VNi6Cd (P4/mmm)

This crystal was modelled from TaNi6In (P4/mmm; itself a constructed crystal) by replacing In by Cd, then replacing Ta by V.

r2SCAN: meta-GGA DFT, gave the structure
HISS: hybrid DFT, relaxed for itself
PBEsol: plane-wave DFT, relaxed for itself
PET-OMat-S: machine-learned potential, relaxed for itself

Computing times, on virtual CPUs of a shared AMD EPYC server
Method | k-points | One run
r2SCAN | 11×11×5 | 49 s on 1 CPU
PBEsol | 11×11×5 | 34 s on 1 CPU
r2SCAN+rVV10 | 11×11×5 | 26 s on 1 CPU
HISS | 9×9×4 | 35 s on 6 CPUs
PET-OMat-S | n/a | under 1 s on 1 CPU
One run is the wall time to compute the 8-atom cell from scratch, at fixed geometry with those k-points, plus any analysis of its bands, orbitals and charges, which differs between methods.

The properties listed below are for a state with no moment on Ni. HISS tends to make a metal's bands too wide and its moments too large, so a GGA is often nearer to measurement. HISS is a doubly range-separated hybrid on PBE, with exact exchange only at middle range. The density of states is a broadened average over interpolated bands, and can be 20% or more from the value at the Fermi level itself.

The crystal is tetragonal (P4/mmm). Its primitive cell in extended XYZ format, in Å:
8
Lattice="3.609 0 0 0 3.609 0 0 0 7.1422" pbc="T T T"
Ni 1.804 1.804 0
Ni 1.804 1.804 3.571
Ni 0 1.804 1.65
Ni 0 1.804 5.492
Ni 1.804 0 1.65
Ni 1.804 0 5.492
Cd 0 0 3.571
V 0 0 0

At 0 K, r2SCAN finds no imaginary vibration at the zone centre.

Formation energy (eV/atom): r2SCAN gives −0.068, PBEsol gives −0.121, PET-OMat-S gives −0.095
Volume per atom (Å³): r2SCAN gives 11.63, HISS gives 11.49, PBEsol gives 11.50, PET-OMat-S gives 12.00
Bulk modulus (GPa): PBEsol gives 204, PET-OMat-S gives 175
Density of states at E_F (states/eV per atom): r2SCAN gives 0.87, HISS gives 0.36, PBEsol gives 0.92
Shear modulus (GPa): PBEsol gives 88, PET-OMat-S gives 77
Debye temperature from elasticity (K): PBEsol gives 453, PET-OMat-S gives 427
Highest phonon at Γ (cm⁻¹): r2SCAN gives 293, PBEsol gives 293, PET-OMat-S gives 285

It has no band gap in r2SCAN, and the states at the Fermi level are mainly Ni d. It has none in HISS either.